Relaxed structures from a DFT study of Ta(NtBu)(NEt2)3 adsorbed on bare MgO(100)

They can include metastable forms and reference structures, such as a clean host or a free molecule. Learned potentials proposed many of the starting structures, and made any amorphous part.

A slab (C16H39Mg60N4O60Ta), relaxed in r2SCAN+rVV10 with the first 40 atoms held:
180
Lattice="13.266 0 0 0 13.266 0 0 0 28" pbc="T T F"
O 4.658 0.65 5
O 11.291 0.65 5
Mg 2.667 1.313 5.04
Mg 9.3 1.313 5.04
O 0.678 1.977 5
O 7.311 1.977 5
Mg 5.321 2.64 5.04
Mg 11.954 2.64 5.04
O 3.332 3.303 5
O 9.965 3.303 5
Mg 1.341 3.966 5.04
Mg 7.974 3.966 5.04
O 5.985 4.63 5
O 12.618 4.63 5
Mg 3.994 5.293 5.04
Mg 10.627 5.293 5.04
O 2.005 5.956 5
O 8.638 5.956 5
Mg 0.014 6.62 5.04
Mg 6.647 6.62 5.04
O 4.658 7.283 5
O 11.291 7.283 5
Mg 2.667 7.946 5.04
Mg 9.3 7.946 5.04
O 0.678 8.61 5
O 7.311 8.61 5
Mg 5.321 9.273 5.04
Mg 11.954 9.273 5.04
O 3.332 9.936 5
O 9.965 9.936 5
Mg 1.341 10.6 5.04
Mg 7.974 10.6 5.04
O 5.985 11.263 5
O 12.618 11.263 5
Mg 3.994 11.926 5.04
Mg 10.627 11.926 5.04
O 2.005 12.589 5
O 8.638 12.589 5
Mg 0.014 13.253 5.04
Mg 6.647 13.253 5.04
Mg 4.658 0.65 7.12
Mg 11.29 0.651 7.121
O 2.666 1.313 7.122
O 9.303 1.311 7.12
Mg 0.677 1.976 7.122
Mg 7.312 1.978 7.12
O 5.317 2.639 7.115
O 11.955 2.64 7.123
Mg 3.331 3.303 7.119
Mg 9.961 3.303 7.123
O 1.34 3.967 7.123
O 7.977 3.967 7.118
Mg 5.987 4.63 7.118
Mg 12.615 4.63 7.123
O 3.991 5.293 7.12
O 10.63 5.293 7.124
Mg 2.005 5.955 7.12
Mg 8.637 5.955 7.122
O 0.015 6.619 7.123
O 6.647 6.622 7.119
Mg 4.659 7.283 7.12
Mg 11.29 7.282 7.122
O 2.666 7.947 7.12
O 9.302 7.947 7.123
Mg 0.678 8.61 7.12
Mg 7.31 8.608 7.122
O 5.321 9.275 7.122
O 11.956 9.273 7.12
Mg 3.332 9.936 7.121
Mg 9.963 9.936 7.121
O 1.341 10.6 7.122
O 7.973 10.599 7.121
Mg 5.984 11.263 7.121
Mg 12.618 11.264 7.12
O 3.994 11.925 7.122
O 10.628 11.926 7.12
Mg 2.005 12.59 7.122
Mg 8.637 12.59 7.12
O 0.015 13.253 7.122
O 6.647 13.25 7.12
O 11.291 0.648 9.243
O 4.657 0.65 9.238
Mg 2.669 1.313 9.204
Mg 9.299 1.309 9.206
O 0.678 1.977 9.246
O 7.31 1.977 9.219
Mg 5.319 2.642 9.191
Mg 11.952 2.638 9.204
O 3.33 3.304 9.246
O 9.963 3.301 9.243
Mg 1.341 3.966 9.203
Mg 7.968 3.969 9.212
O 5.985 4.627 9.222
Mg 3.997 5.29 9.2
Mg 10.621 5.289 9.209
O 2.005 5.956 9.247
O 8.636 5.958 9.235
Mg 0.016 6.619 9.202
Mg 6.65 6.613 9.204
O 4.656 7.285 9.233
O 11.295 7.287 9.248
Mg 2.667 7.946 9.197
Mg 9.297 7.946 9.207
O 0.678 8.61 9.245
O 7.309 8.611 9.247
Mg 5.32 9.273 9.206
Mg 11.956 9.277 9.194
O 3.331 9.935 9.247
O 9.965 9.94 9.237
Mg 1.342 10.6 9.203
Mg 7.974 10.601 9.199
O 5.984 11.263 9.247
O 12.618 11.263 9.244
Mg 3.995 11.927 9.203
Mg 10.627 11.927 9.2
O 2.005 12.589 9.245
O 8.636 12.588 9.245
Mg 0.014 13.253 9.203
Mg 6.646 13.254 9.202
O 12.617 4.63 9.252
H 6.426 1.853 11.437
H 4.742 6.112 11.437
H 8.976 2.131 11.502
H 10.724 6.059 11.544
H 10.306 8.104 11.537
H 8.529 8.191 11.668
H 9.972 4.473 11.796
H 6.318 8.452 11.869
H 5.231 4.505 11.963
H 4.568 8.235 11.968
C 9.471 8.304 12.214
H 8.923 0.515 12.266
H 2.819 4.855 12.311
C 10.378 5.348 12.311
C 4.879 5.473 12.324
H 6.391 0.409 12.468
C 6.409 1.504 12.471
C 8.919 1.593 12.452
H 12.358 4.513 12.514
H 9.556 9.347 12.529
C 5.466 8.436 12.556
H 5.5 1.862 12.96
H 9.81 1.855 13.028
C 3.526 5.309 13.01
H 5.36 9.428 13
N 9.302 5.955 13.086
C 7.65 2.034 13.197
N 7.61 3.47 13.218
C 11.573 4.921 13.156
N 5.938 6.034 13.159
H 3.104 6.267 13.321
C 9.503 7.364 13.412
C 5.667 7.386 13.646
H 11.998 5.76 13.711
Ta 7.629 5.16 13.791
H 11.274 4.154 13.873
H 3.6 4.666 13.888
H 10.451 7.494 13.955
H 8.723 7.67 14.126
H 4.788 7.385 14.308
H 6.504 7.692 14.288
H 7.777 0.397 14.628
C 7.683 1.487 14.63
H 6.766 1.753 15.158
H 8.529 1.911 15.175
H 5.466 3.813 15.217
N 7.755 5.236 15.804
H 9.58 6.254 15.798
H 4.997 5.378 15.888
H 10.12 3.824 16.054
C 5.439 4.411 16.133
C 8.996 5.622 16.471
C 6.83 4.578 16.718
H 4.787 3.9 16.844
C 9.869 4.45 16.913
H 7.209 3.59 17.016
H 8.75 6.242 17.347
H 10.798 4.813 17.358
H 6.764 5.174 17.642
H 9.367 3.826 17.653

A slab (C16H39Mg60N4O60Ta), relaxed in r2SCAN+rVV10 with the first 40 atoms held:
180
Lattice="13.266 0 0 0 13.266 0 0 0 28" pbc="T T F"
O 4.658 0.65 5
O 11.291 0.65 5
Mg 2.667 1.313 5.04
Mg 9.3 1.313 5.04
O 0.678 1.977 5
O 7.311 1.977 5
Mg 5.321 2.64 5.04
Mg 11.954 2.64 5.04
O 3.332 3.303 5
O 9.965 3.303 5
Mg 1.341 3.966 5.04
Mg 7.974 3.966 5.04
O 5.985 4.63 5
O 12.618 4.63 5
Mg 3.994 5.293 5.04
Mg 10.627 5.293 5.04
O 2.005 5.956 5
O 8.638 5.956 5
Mg 0.014 6.62 5.04
Mg 6.647 6.62 5.04
O 4.658 7.283 5
O 11.291 7.283 5
Mg 2.667 7.946 5.04
Mg 9.3 7.946 5.04
O 0.678 8.61 5
O 7.311 8.61 5
Mg 5.321 9.273 5.04
Mg 11.954 9.273 5.04
O 3.332 9.936 5
O 9.965 9.936 5
Mg 1.341 10.6 5.04
Mg 7.974 10.6 5.04
O 5.985 11.263 5
O 12.618 11.263 5
Mg 3.994 11.926 5.04
Mg 10.627 11.926 5.04
O 2.005 12.589 5
O 8.638 12.589 5
Mg 0.014 13.253 5.04
Mg 6.647 13.253 5.04
Mg 11.293 0.649 7.119
Mg 4.656 0.65 7.121
O 2.671 1.314 7.121
O 9.299 1.315 7.12
Mg 0.678 1.974 7.121
Mg 7.311 1.977 7.121
O 5.322 2.641 7.123
O 11.952 2.642 7.117
Mg 3.33 3.303 7.122
Mg 9.964 3.303 7.119
O 1.343 3.968 7.121
O 7.974 3.967 7.122
Mg 5.984 4.63 7.122
Mg 12.618 4.628 7.119
O 3.995 5.293 7.122
O 10.626 5.292 7.121
Mg 2.005 5.955 7.12
Mg 8.637 5.956 7.121
O 0.015 6.618 7.119
O 6.647 6.62 7.123
Mg 4.658 7.283 7.121
Mg 11.29 7.283 7.12
O 2.668 7.946 7.122
O 9.299 7.946 7.121
Mg 0.677 8.61 7.122
Mg 7.311 8.61 7.122
O 5.321 9.273 7.123
O 11.954 9.271 7.121
Mg 3.33 9.937 7.123
Mg 9.965 9.937 7.121
O 1.342 10.598 7.123
O 7.973 10.599 7.123
Mg 5.984 11.263 7.121
Mg 12.618 11.263 7.122
O 3.996 11.925 7.123
O 10.626 11.925 7.12
Mg 2.002 12.59 7.124
Mg 8.639 12.589 7.121
O 0.015 13.251 7.119
O 6.647 13.253 7.121
O 4.66 0.65 9.243
O 11.292 0.652 9.229
Mg 2.67 1.317 9.208
Mg 9.304 1.315 9.199
O 0.677 1.975 9.223
O 7.312 1.977 9.247
Mg 5.321 2.64 9.204
Mg 11.952 2.639 9.194
O 3.332 3.305 9.246
O 9.963 3.303 9.246
Mg 1.34 3.965 9.204
Mg 7.974 3.966 9.202
O 5.985 4.63 9.246
O 12.617 4.628 9.241
Mg 3.994 5.292 9.203
Mg 10.628 5.292 9.201
O 2.004 5.955 9.246
O 8.637 5.956 9.245
Mg 0.013 6.614 9.195
Mg 6.647 6.619 9.203
O 4.658 7.283 9.246
O 11.289 7.279 9.238
Mg 2.667 7.945 9.201
Mg 9.302 7.944 9.2
O 0.676 8.602 9.242
O 7.312 8.61 9.247
Mg 5.322 9.273 9.203
Mg 11.952 9.273 9.206
O 3.332 9.936 9.249
O 9.965 9.934 9.244
Mg 1.337 10.606 9.211
Mg 7.974 10.6 9.204
O 5.985 11.264 9.249
O 12.614 11.261 9.234
Mg 3.994 11.929 9.203
Mg 10.635 11.929 9.203
O 2.005 12.59 9.239
O 8.637 12.591 9.238
Mg 0.009 13.252 9.213
Mg 6.647 13.255 9.198
H 0.876 9.863 11.424
H 2.023 0.656 11.487
H 0.181 2.455 11.51
H 9.504 0.206 11.552
H 12.709 8.347 11.654
H 9.474 10.636 11.653
H 1.315 11.542 11.789
H 8.155 11.783 11.922
H 11.22 9.264 11.957
H 3.196 9.964 12.126
H 10.84 1.18 12.158
C 1.134 10.561 12.238
H 3.013 1.932 12.26
C 2.337 1.09 12.441
C 11.993 8.645 12.424
C 8.797 11.044 12.409
C 9.998 0.56 12.47
C 0.43 2.722 12.539
H 1.106 3.584 12.518
H 8.686 2.256 12.691
H 11.521 7.733 12.796
H 8.161 10.235 12.774
C 2.421 10.066 12.891
H 2.883 0.313 12.983
H 12.786 3.008 13.07
N 13.259 10.688 13.138
C 1.094 1.525 13.23
N 10.547 12.688 13.199
N 0.165 0.429 13.267
C 9.006 1.391 13.276
H 2.292 9.09 13.363
H 8.11 0.823 13.535
C 12.681 9.411 13.55
H 2.771 10.767 13.649
C 9.571 11.662 13.568
Ta 12.401 12.351 13.836
H 0.187 8.773 14.006
H 10.104 10.863 14.105
H 9.464 1.749 14.201
H 8.854 12.067 14.297
H 11.96 9.603 14.356
H 2.198 2.763 14.642
C 1.5 1.921 14.655
H 1.979 1.081 15.162
H 0.617 2.208 15.23
H 1.728 12.023 15.257
H 1.119 10.476 15.843
N 12.311 12.296 15.853
H 10.247 12.638 15.905
H 11.333 1.619 15.981
C 1.374 11.493 16.145
C 11.122 12.806 16.537
C 0.182 12.201 16.759
C 11.187 1.025 16.887
H 2.198 11.449 16.859
H 0.499 13.199 17.096
H 10.259 1.348 17.365
H 10.962 12.22 17.454
H 12.007 1.246 17.572
H 13.132 11.658 17.663

A slab (C16H39Mg60N4O60Ta), relaxed in r2SCAN+rVV10 with the first 40 atoms held:
180
Lattice="13.266 0 0 0 13.266 0 0 0 28" pbc="T T F"
O 4.658 0.65 5
O 11.291 0.65 5
Mg 2.667 1.313 5.04
Mg 9.3 1.313 5.04
O 0.678 1.977 5
O 7.311 1.977 5
Mg 5.321 2.64 5.04
Mg 11.954 2.64 5.04
O 3.332 3.303 5
O 9.965 3.303 5
Mg 1.341 3.966 5.04
Mg 7.974 3.966 5.04
O 5.985 4.63 5
O 12.618 4.63 5
Mg 3.994 5.293 5.04
Mg 10.627 5.293 5.04
O 2.005 5.956 5
O 8.638 5.956 5
Mg 0.014 6.62 5.04
Mg 6.647 6.62 5.04
O 4.658 7.283 5
O 11.291 7.283 5
Mg 2.667 7.946 5.04
Mg 9.3 7.946 5.04
O 0.678 8.61 5
O 7.311 8.61 5
Mg 5.321 9.273 5.04
Mg 11.954 9.273 5.04
O 3.332 9.936 5
O 9.965 9.936 5
Mg 1.341 10.6 5.04
Mg 7.974 10.6 5.04
O 5.985 11.263 5
O 12.618 11.263 5
Mg 3.994 11.926 5.04
Mg 10.627 11.926 5.04
O 2.005 12.589 5
O 8.638 12.589 5
Mg 0.014 13.253 5.04
Mg 6.647 13.253 5.04
Mg 4.659 0.649 7.122
Mg 11.29 0.649 7.119
O 2.666 1.311 7.12
O 9.303 1.312 7.12
Mg 0.679 1.976 7.119
Mg 7.31 1.977 7.122
O 5.319 2.638 7.121
O 11.956 2.638 7.12
Mg 3.333 3.302 7.12
Mg 9.964 3.304 7.119
O 1.341 3.966 7.119
O 7.976 3.968 7.12
Mg 5.986 4.628 7.123
Mg 12.618 4.629 7.119
O 3.994 5.294 7.12
O 10.63 5.294 7.121
Mg 2.006 5.956 7.119
Mg 8.637 5.957 7.123
O 0.017 6.62 7.12
O 6.648 6.621 7.125
Mg 4.66 7.282 7.123
Mg 11.29 7.284 7.121
O 2.668 7.946 7.122
O 9.3 7.948 7.123
Mg 0.678 8.61 7.12
Mg 7.311 8.608 7.124
O 5.322 9.273 7.123
O 11.955 9.275 7.12
Mg 3.332 9.935 7.121
Mg 9.963 9.936 7.122
O 1.341 10.599 7.122
O 7.974 10.599 7.123
Mg 5.985 11.263 7.122
Mg 12.617 11.263 7.121
O 3.994 11.924 7.121
O 10.628 11.926 7.123
Mg 2.005 12.588 7.121
Mg 8.637 12.59 7.122
O 0.014 13.252 7.122
O 6.648 13.251 7.123
O 4.655 0.645 9.24
O 11.292 0.65 9.247
Mg 2.667 1.313 9.198
Mg 9.303 1.313 9.198
O 0.678 1.974 9.244
O 7.316 1.979 9.229
Mg 5.316 2.634 9.209
Mg 11.958 2.636 9.195
O 3.326 3.302 9.235
O 9.968 3.304 9.235
Mg 1.344 3.964 9.198
Mg 7.976 3.966 9.205
O 5.983 4.625 9.234
O 12.623 4.625 9.238
Mg 3.994 5.289 9.199
Mg 10.628 5.295 9.204
O 2.005 5.956 9.245
O 8.641 5.957 9.243
Mg 0.016 6.621 9.197
Mg 6.65 6.614 9.215
O 4.656 7.282 9.244
O 11.295 7.287 9.233
Mg 2.668 7.946 9.201
Mg 9.302 7.947 9.207
O 0.679 8.61 9.245
Mg 5.321 9.272 9.203
Mg 11.954 9.273 9.2
O 3.331 9.936 9.245
O 9.965 9.937 9.246
Mg 1.342 10.599 9.203
Mg 7.975 10.602 9.205
O 5.984 11.262 9.248
O 12.618 11.263 9.245
Mg 3.995 11.925 9.201
Mg 10.627 11.926 9.204
O 2.004 12.588 9.245
O 8.639 12.59 9.244
Mg 0.015 13.251 9.202
Mg 6.649 13.253 9.21
O 7.311 8.612 9.251
H 5.588 3.165 11.481
H 7.423 1.322 11.602
H 10.525 3.097 11.64
H 11.85 5.013 11.583
H 10.327 5.944 11.624
H 6.695 7.115 11.603
H 6.426 5.37 11.673
H 4.506 1.784 11.849
H 4.33 6.657 12.013
H 8.063 8.601 12.041
C 11.248 5.711 12.17
H 6.303 0.103 12.26
C 5.104 2.592 12.279
C 6.439 6.28 12.278
H 11.819 6.637 12.266
C 6.969 0.934 12.517
H 12.075 1.415 12.632
H 9.575 7.858 12.575
C 10.473 2.849 12.711
H 9.722 2.062 12.804
H 4.44 3.284 12.803
C 5.04 6.524 12.835
C 8.658 8.34 12.92
H 12.629 3.044 13.003
H 7.757 0.553 13.17
C 6.19 2.055 13.22
C 11.825 2.326 13.181
N 7.477 6.15 13.293
H 4.721 5.677 13.444
H 8.93 9.272 13.421
N 7.089 3.125 13.538
N 9.981 3.995 13.469
C 10.884 5.14 13.532
H 4.997 7.423 13.453
C 7.888 7.428 13.875
Ta 8.157 4.439 14.095
H 11.793 4.886 14.094
H 10.395 5.931 14.123
H 11.808 2.092 14.248
H 4.856 0.685 14.261
H 7.009 7.97 14.257
C 5.546 1.5 14.496
H 8.505 7.225 14.758
H 4.991 2.283 15.016
H 6.318 1.122 15.169
H 5.55 4.527 15.402
N 8.199 4.569 16.105
H 10.275 4.806 16.18
H 5.909 6.068 16.189
H 9.833 2.366 16.436
C 5.781 4.997 16.362
C 9.463 4.457 16.825
C 7.037 4.395 16.968
H 4.924 4.848 17.021
H 6.857 3.333 17.19
C 9.788 3.042 17.294
H 9.441 5.135 17.691
H 10.753 3.015 17.806
H 7.242 4.883 17.932
H 9.032 2.666 17.985

A slab (C16H39Mg60N4O60Ta), relaxed in r2SCAN+rVV10 with the first 40 atoms held:
180
Lattice="13.266 0 0 0 13.266 0 0 0 28" pbc="T T F"
O 4.658 0.65 5
O 11.291 0.65 5
Mg 2.667 1.313 5.04
Mg 9.3 1.313 5.04
O 0.678 1.977 5
O 7.311 1.977 5
Mg 5.321 2.64 5.04
Mg 11.954 2.64 5.04
O 3.332 3.303 5
O 9.965 3.303 5
Mg 1.341 3.966 5.04
Mg 7.974 3.966 5.04
O 5.985 4.63 5
O 12.618 4.63 5
Mg 3.994 5.293 5.04
Mg 10.627 5.293 5.04
O 2.005 5.956 5
O 8.638 5.956 5
Mg 0.014 6.62 5.04
Mg 6.647 6.62 5.04
O 4.658 7.283 5
O 11.291 7.283 5
Mg 2.667 7.946 5.04
Mg 9.3 7.946 5.04
O 0.678 8.61 5
O 7.311 8.61 5
Mg 5.321 9.273 5.04
Mg 11.954 9.273 5.04
O 3.332 9.936 5
O 9.965 9.936 5
Mg 1.341 10.6 5.04
Mg 7.974 10.6 5.04
O 5.985 11.263 5
O 12.618 11.263 5
Mg 3.994 11.926 5.04
Mg 10.627 11.926 5.04
O 2.005 12.589 5
O 8.638 12.589 5
Mg 0.014 13.253 5.04
Mg 6.647 13.253 5.04
Mg 4.659 0.65 7.121
Mg 11.29 0.65 7.121
O 2.668 1.315 7.121
O 9.301 1.313 7.123
Mg 0.677 1.977 7.12
Mg 7.311 1.977 7.122
O 5.322 2.64 7.123
O 11.954 2.64 7.122
Mg 3.331 3.303 7.12
Mg 9.964 3.303 7.122
O 1.341 3.966 7.122
O 7.974 3.965 7.123
Mg 5.986 4.631 7.121
Mg 12.617 4.63 7.121
O 3.994 5.291 7.119
O 10.628 5.292 7.122
Mg 2.005 5.957 7.12
Mg 8.637 5.957 7.123
O 0.016 6.619 7.121
O 6.648 6.618 7.122
Mg 4.658 7.285 7.121
Mg 11.291 7.283 7.12
O 2.665 7.946 7.121
O 9.302 7.944 7.122
Mg 0.679 8.609 7.12
Mg 7.311 8.609 7.123
O 5.321 9.273 7.121
O 11.957 9.273 7.119
Mg 3.333 9.935 7.122
Mg 9.963 9.936 7.12
O 1.341 10.6 7.12
O 7.974 10.601 7.119
Mg 5.983 11.261 7.122
Mg 12.617 11.263 7.119
O 3.994 11.928 7.122
O 10.629 11.928 7.12
Mg 2.005 12.589 7.12
Mg 8.638 12.588 7.121
O 0.014 13.254 7.12
O 6.648 13.255 7.122
O 11.291 0.65 9.244
O 4.658 0.654 9.247
Mg 2.665 1.314 9.197
Mg 9.302 1.312 9.204
O 0.678 1.977 9.244
O 7.312 1.977 9.249
Mg 5.322 2.64 9.205
Mg 11.954 2.64 9.203
O 3.331 3.303 9.245
O 9.965 3.302 9.246
Mg 1.341 3.967 9.202
Mg 7.976 3.968 9.204
O 5.983 4.63 9.248
O 12.618 4.629 9.245
Mg 3.994 5.291 9.192
Mg 10.628 5.293 9.203
O 2.006 5.955 9.246
O 8.638 5.954 9.244
Mg 0.016 6.62 9.2
Mg 6.647 6.621 9.208
O 4.653 7.281 9.229
O 11.298 7.282 9.238
Mg 2.668 7.948 9.207
Mg 9.308 7.945 9.208
O 0.677 8.611 9.246
O 7.311 8.61 9.241
Mg 5.322 9.272 9.211
Mg 11.954 9.275 9.195
O 3.329 9.935 9.24
O 9.966 9.938 9.226
Mg 1.34 10.6 9.197
Mg 7.971 10.598 9.2
O 5.982 11.262 9.232
O 12.618 11.263 9.245
Mg 3.994 11.927 9.205
Mg 10.628 11.924 9.202
O 2 12.591 9.236
O 8.639 12.588 9.246
Mg 0.014 13.252 9.199
Mg 6.651 13.253 9.202
H 8.797 8.334 11.414
H 3.74 11.087 11.484
H 6.219 12.469 11.539
H 4.011 12.85 11.623
H 5.183 6.636 11.688
H 3.089 7.187 11.75
H 6.755 7.408 11.806
H 10.497 7.913 11.804
H 9.546 10.751 11.815
H 3.019 8.946 11.961
C 3.63 11.962 12.136
C 9.492 8.049 12.211
H 2.564 12.119 12.309
C 5.925 7.014 12.403
C 2.945 7.987 12.48
H 11.122 10.287 12.47
H 7.124 1.252 12.615
H 6.827 5.063 12.647
H 9.148 7.097 12.622
H 7.594 12.108 12.565
C 6.556 12.441 12.588
C 10.068 10.439 12.723
H 1.933 7.884 12.881
H 5.467 0.984 13.142
C 6.479 0.576 13.182
N 5.357 8.124 13.162
C 6.435 5.87 13.272
C 9.446 9.151 13.276
N 5.79 11.433 13.307
C 4.366 11.722 13.447
H 9.997 11.239 13.463
C 3.984 7.899 13.598
N 8.073 9.393 13.615
H 5.642 5.453 13.897
H 7.234 6.224 13.928
H 3.889 10.867 13.949
Ta 6.359 9.649 14.001
H 3.894 6.926 14.104
H 4.207 12.577 14.121
H 6.807 0.575 14.224
H 11.263 8.481 14.263
H 3.732 8.641 14.369
C 10.223 8.7 14.518
H 9.771 7.8 14.939
H 10.21 9.483 15.278
N 6.183 9.583 15.991
H 4.186 10.245 15.973
H 5.605 12.259 16.295
H 6.692 6.91 16.42
H 8.109 8.947 16.458
C 5.044 10.209 16.656
C 7.122 8.965 16.922
C 5.34 11.624 17.142
C 6.716 7.546 17.307
H 4.715 9.582 17.495
H 4.473 12.055 17.648
H 5.724 7.525 17.762
H 7.21 9.582 17.827
H 6.178 11.63 17.841
H 7.423 7.118 18.023
